Relaxed structures: P63/mmc Ti(10-11) on I-42d AgInS2(103)

4 cells of Ti(10-11) on 1 of AgInS2(103), with [1-210] along [010]; the film is strained by +0.3% and −1.1% in the plane and +0.6% along its normal. The learned potential PET-MAD placed the film on the substrate, for up to three pairs of terminations. DFT then relaxed up to 6 Å on each side of the interface, with the rest of the substrate held and the rest of the film rigid, and the same atoms of each slab alone.

The interface (14 Ag, 14 In, 28 S and 48 Ti atoms), relaxed in r2SCAN+rVV10:
104
Lattice="5.8769 0 0 -2.9384 10.4511 0 0 0 48" pbc="T T F"
S 4.721 3.719 7.249
S 1.547 10.015 7.745
Ag 3.026 5.101 8.102
Ag 3.476 1.804 8.309
In 0.421 8.437 9.054
S 1.297 6.155 9.336
In -0.067 4.017 9.374
S 1.451 2.081 9.85
Ag 5.552 0.11 9.958
S -1.445 8.672 10.623
Ag 3.158 6.532 11.143
S 4.449 4.409 11.436
In 2.888 2.525 11.814
S 4.377 0.564 12.19
In 0 9.047 12.623
S 1.469 7.104 13.05
Ag 0 5.061 13.412
S 1.529 3.067 13.807
Ag 0 1.074 14.201
S -1.469 9.482 14.564
In 2.938 7.539 14.991
S -1.529 5.546 15.385
In 2.938 3.553 15.78
S 4.408 1.61 16.207
Ag 0 10.018 16.569
S 1.529 8.024 16.964
Ag 0 6.031 17.358
S 1.469 3.987 17.721
In 0 2.045 18.148
S 1.409 0.052 18.542
In 2.938 8.51 18.937
S -1.469 6.567 19.364
Ag 2.938 4.523 19.726
S 4.468 2.53 20.121
Ag 2.938 0.537 20.515
S 1.469 8.944 20.877
In 0 7.002 21.304
S 1.409 5.009 21.699
In 0 3.016 22.094
S 1.469 1.073 22.52
Ag 2.938 9.48 22.883
S -1.409 7.487 23.277
Ag 3.042 5.441 23.628
S 4.547 3.447 24.166
In 2.965 1.586 24.402
S 1.294 9.889 24.761
S 1.352 5.953 25.498
In -0.405 7.842 25.535
Ag 0.451 3.73 26.259
S 1.558 1.428 26.476
Ag -2.531 9.338 26.455
In 0.742 10.314 27.288
In 2.104 6.95 27.615
S 4.278 2.845 27.929
S -1.011 6.022 28.273
Ti -0.979 8.486 28.733
Ti 2.136 1.849 29.02
S -2.205 10.446 29.18
Ti 0.102 4.042 29.341
Ti 2.953 4.28 29.378
Ti 1.845 8.981 29.487
Ti 4.921 1.493 29.809
Ti 0.61 6.639 30.073
Ti 3.446 6.702 30.134
Ti -2.33 10.257 31.588
Ti 0.533 10.31 31.571
Ti 0.617 2.632 31.825
Ti 3.406 2.637 31.83
Ti -1.011 4.998 31.801
Ti 1.927 5.054 31.828
Ti -0.843 7.969 32.005
Ti 2.014 7.915 32.192
Ti 2.015 1.056 33.847
Ti 4.957 1.074 33.765
Ti 0.508 6.298 33.938
Ti 3.497 6.292 33.915
Ti -0.915 3.875 34.257
Ti 2.024 3.875 34.257
Ti -2.384 9.101 34.257
Ti 0.554 9.101 34.257
Ti 0.554 2.266 36.123
Ti 3.493 2.266 36.123
Ti -0.915 7.492 36.123
Ti 2.024 7.492 36.123
Ti 0.561 5.08 36.493
Ti 3.499 5.08 36.493
Ti -0.908 10.306 36.493
Ti 2.03 10.306 36.493
Ti -0.914 3.444 38.328
Ti 2.025 3.444 38.328
Ti -2.383 8.67 38.328
Ti 0.555 8.67 38.328
Ti 0.569 1.06 38.772
Ti 3.508 1.06 38.772
Ti -0.9 6.285 38.772
Ti 2.039 6.285 38.772
Ti 0.557 4.564 40.418
Ti 3.496 4.564 40.418
Ti -0.912 9.79 40.418
Ti 2.026 9.79 40.418
Ti 2.038 2.165 40.809
Ti 4.976 2.165 40.809
Ti 0.569 7.39 40.809
Ti 3.507 7.39 40.809

The slab of I-42d AgInS2(103) alone (14 Ag, 14 In and 28 S atoms), relaxed in r2SCAN+rVV10:
56
Lattice="5.8769 0 0 -2.9384 10.4511 0 0 0 35.84" pbc="T T F"
S 4.721 3.719 6.894
S 1.547 10.015 7.39
Ag 3.026 5.101 7.747
Ag 3.476 1.804 7.954
In 0.421 8.437 8.699
In -0.067 4.017 9.019
S 1.297 6.155 8.981
S 1.451 2.081 9.495
Ag 5.552 0.11 9.603
S -1.445 8.672 10.268
Ag 3.158 6.532 10.787
S 4.449 4.409 11.08
In 2.888 2.525 11.459
S 4.377 0.564 11.834
In 0 9.047 12.268
S 1.469 7.104 12.695
Ag 0 5.061 13.057
S 1.529 3.067 13.452
Ag 0 1.074 13.846
S -1.469 9.482 14.209
In 2.938 7.539 14.635
S -1.529 5.546 15.03
In 2.938 3.553 15.425
S 4.408 1.61 15.852
Ag 0 10.018 16.214
S 1.529 8.024 16.608
Ag 0 6.031 17.003
S 1.469 3.987 17.365
In 0 2.045 17.792
S 1.409 0.052 18.187
In 2.938 8.51 18.581
S -1.469 6.567 19.008
Ag 2.938 4.523 19.371
S 4.468 2.53 19.765
Ag 2.938 0.537 20.16
S 1.469 8.944 20.522
In 0 7.002 20.949
S 1.409 5.009 21.344
In 0 3.016 21.738
S 1.469 1.073 22.165
Ag 2.938 9.48 22.527
S -1.409 7.487 22.922
Ag 2.926 5.494 23.375
S 4.432 3.447 23.721
In 2.906 1.527 24.108
S 1.446 10.005 24.496
In -0.025 8.084 24.912
S 1.251 5.933 25.262
Ag -0.098 3.794 25.945
S 1.549 1.868 26.136
In 3.248 6.201 26.603
S -1.573 8.358 26.799
Ag 2.538 10.34 26.762
In 3.428 2.111 27.711
S 4.276 4.453 27.884
S 4.652 0.583 28.932

The strained slab of P63/mmc Ti(10-11) alone (48 Ti atoms), relaxed in r2SCAN+rVV10:
48
Lattice="5.8769 0 0 -2.9384 10.4511 0 0 0 25.6" pbc="T T F"
Ti 0.594 3.908 7.119
Ti 3.532 3.909 7.118
Ti -0.874 9.134 7.119
Ti 2.063 9.134 7.118
Ti 2.071 1.57 7.513
Ti 5.009 1.571 7.513
Ti 0.603 6.796 7.512
Ti 3.54 6.797 7.513
Ti -0.871 5.056 9.247
Ti 2.067 5.057 9.247
Ti -2.339 10.281 9.247
Ti 0.599 10.282 9.248
Ti 0.605 2.677 9.644
Ti 3.543 2.678 9.644
Ti -0.863 7.903 9.644
Ti 2.074 7.903 9.644
Ti 2.07 1.075 11.505
Ti 5.008 1.075 11.505
Ti 0.601 6.301 11.505
Ti 3.539 6.3 11.505
Ti -0.868 3.893 11.869
Ti 2.07 3.893 11.869
Ti -2.337 9.118 11.869
Ti 0.601 9.118 11.869
Ti 0.601 2.283 13.734
Ti 3.54 2.283 13.734
Ti -0.868 7.509 13.734
Ti 2.07 7.509 13.734
Ti 0.608 5.098 14.104
Ti 3.546 5.098 14.104
Ti -0.862 10.323 14.104
Ti 2.077 10.323 14.104
Ti -0.867 3.462 15.94
Ti 2.071 3.462 15.94
Ti -2.336 8.688 15.94
Ti 0.602 8.688 15.94
Ti 0.616 1.077 16.383
Ti 3.555 1.077 16.383
Ti -0.853 6.303 16.383
Ti 2.086 6.303 16.383
Ti 0.604 4.582 18.029
Ti 3.542 4.582 18.029
Ti -0.865 9.807 18.029
Ti 2.073 9.807 18.029
Ti 2.085 2.182 18.42
Ti 5.023 2.182 18.42
Ti 0.616 7.408 18.42
Ti 3.554 7.408 18.42

The interface (14 Ag, 14 In, 28 S and 48 Ti atoms), relaxed in r2SCAN+rVV10:
104
Lattice="5.8769 0 0 -2.9384 10.4511 0 0 0 48" pbc="T T F"
S 1.687 5.009 6.887
S 1.336 1.138 7.94
In 0.487 3.474 8.128
S -1.583 7.694 9.045
Ag 2.468 5.723 9.062
In -2.632 9.854 9.248
S 4.49 3.738 9.703
Ag 2.836 1.82 9.884
S 1.237 10.121 10.58
In -0.026 7.966 10.916
S 1.448 6.047 11.346
In -0.034 4.077 11.727
S 1.491 2.157 12.108
Ag 0.004 0.099 12.436
S -1.409 8.562 12.909
Ag 2.938 6.568 13.304
S 4.408 4.524 13.666
In 2.938 2.582 14.093
S 4.347 0.589 14.488
In 0 9.047 14.883
S 1.469 7.104 15.309
Ag 0 5.061 15.672
S 1.529 3.067 16.066
Ag 0 1.074 16.461
S -1.469 9.482 16.823
In 2.938 7.539 17.25
S -1.529 5.546 17.645
In 2.938 3.553 18.039
S 4.408 1.61 18.466
Ag 0 10.018 18.829
S 1.529 8.024 19.223
Ag 0 6.031 19.618
S 1.469 3.987 19.98
In 0 2.045 20.407
S 1.409 0.052 20.802
In 2.938 8.51 21.196
S -1.469 6.567 21.623
Ag 2.938 4.523 21.985
S 4.468 2.53 22.38
Ag 2.938 0.537 22.775
S 1.469 8.944 23.137
In 0 7.002 23.564
S 1.413 5.035 23.94
In 0.206 2.88 24.244
Ag -2.665 9.71 24.704
S 1.704 1.163 25.082
S -1.494 7.589 25.451
S 4.229 3.421 25.734
Ag 2.829 5.692 25.928
In 2.945 2.051 27.356
Ag -0.868 4.653 27.662
S 0.567 9.815 27.812
In -1.039 7.521 27.927
S 1.76 4.742 28.118
Ag 2.023 7.643 28.083
S 0.298 1.755 29.044
Ti 1.977 0.159 29.545
Ti 4.808 0.054 29.718
Ti 3.374 5.682 29.769
Ti 0.39 5.672 29.854
Ti 2.062 3.137 29.955
Ti 4.737 3.23 30.172
Ti 0.409 8.3 30.271
Ti 3.438 8.365 30.362
Ti 0.49 1.419 31.738
Ti 3.357 1.461 31.887
Ti -1.026 6.639 32.042
Ti 1.888 6.647 32.032
Ti 0.454 4.208 32.292
Ti 3.32 4.261 32.294
Ti -0.999 9.551 32.341
Ti 1.893 9.524 32.418
Ti 4.844 2.631 34.109
Ti 1.898 2.612 34.159
Ti 0.428 7.884 34.226
Ti 3.38 7.888 34.2
Ti 0.435 0.244 34.558
Ti 3.373 0.244 34.558
Ti -1.034 5.47 34.558
Ti 1.904 5.47 34.558
Ti 0.435 3.86 36.423
Ti 3.373 3.86 36.423
Ti -1.034 9.086 36.423
Ti 1.904 9.086 36.423
Ti 1.911 1.449 36.794
Ti 4.849 1.449 36.794
Ti 0.441 6.675 36.794
Ti 3.38 6.675 36.794
Ti -1.033 5.039 38.629
Ti 1.905 5.039 38.629
Ti -2.502 10.264 38.629
Ti 0.436 10.264 38.629
Ti 0.45 2.654 39.072
Ti 3.388 2.654 39.072
Ti -1.019 7.88 39.072
Ti 1.919 7.88 39.072
Ti 1.907 0.933 40.718
Ti 4.845 0.933 40.718
Ti 0.438 6.159 40.718
Ti 3.376 6.159 40.718
Ti -1.02 3.759 41.109
Ti 1.918 3.759 41.109
Ti -2.489 8.985 41.109
Ti 0.449 8.985 41.109

The slab of I-42d AgInS2(103) alone (14 Ag, 14 In and 28 S atoms), relaxed in r2SCAN+rVV10:
56
Lattice="5.8769 0 0 -2.9384 10.4511 0 0 0 35.84" pbc="T T F"
S 1.687 5.009 6.892
S 1.336 1.138 7.945
In 0.487 3.474 8.133
Ag 2.468 5.723 9.067
S -1.583 7.694 9.05
In -2.632 9.854 9.253
S 4.49 3.738 9.709
Ag 2.836 1.82 9.889
S 1.237 10.121 10.585
In -0.026 7.966 10.921
S 1.448 6.047 11.351
In -0.034 4.077 11.732
S 1.491 2.157 12.113
Ag 0.004 0.099 12.441
S -1.409 8.562 12.915
Ag 2.938 6.568 13.309
S 4.408 4.524 13.671
In 2.938 2.582 14.098
S 4.347 0.589 14.493
In 0 9.047 14.888
S 1.469 7.104 15.315
Ag 0 5.061 15.677
S 1.529 3.067 16.071
Ag 0 1.074 16.466
S -1.469 9.482 16.828
In 2.938 7.539 17.255
S -1.529 5.546 17.65
In 2.938 3.553 18.044
S 4.408 1.61 18.471
Ag 0 10.018 18.834
S 1.529 8.024 19.228
Ag 0 6.031 19.623
S 1.469 3.987 19.985
In 0 2.045 20.412
S 1.409 0.052 20.807
In 2.938 8.51 21.201
S -1.469 6.567 21.628
Ag 2.938 4.523 21.991
S 4.468 2.53 22.385
Ag 2.938 0.537 22.78
S 1.469 8.944 23.142
In 0 7.002 23.569
S 1.438 5.034 24
In -0.046 3.066 24.379
S 1.501 1.174 24.757
Ag 3.124 9.508 25.068
S -1.439 7.378 25.575
Ag 2.625 5.444 26.239
S 4.405 3.51 26.35
In 2.867 1.58 26.811
S 1.3 9.9 26.886
In 0.411 7.621 27.156
Ag 0.541 3.796 27.899
Ag 0.086 0.48 28.124
S 1.558 6.028 28.425
S 1.781 1.881 28.942
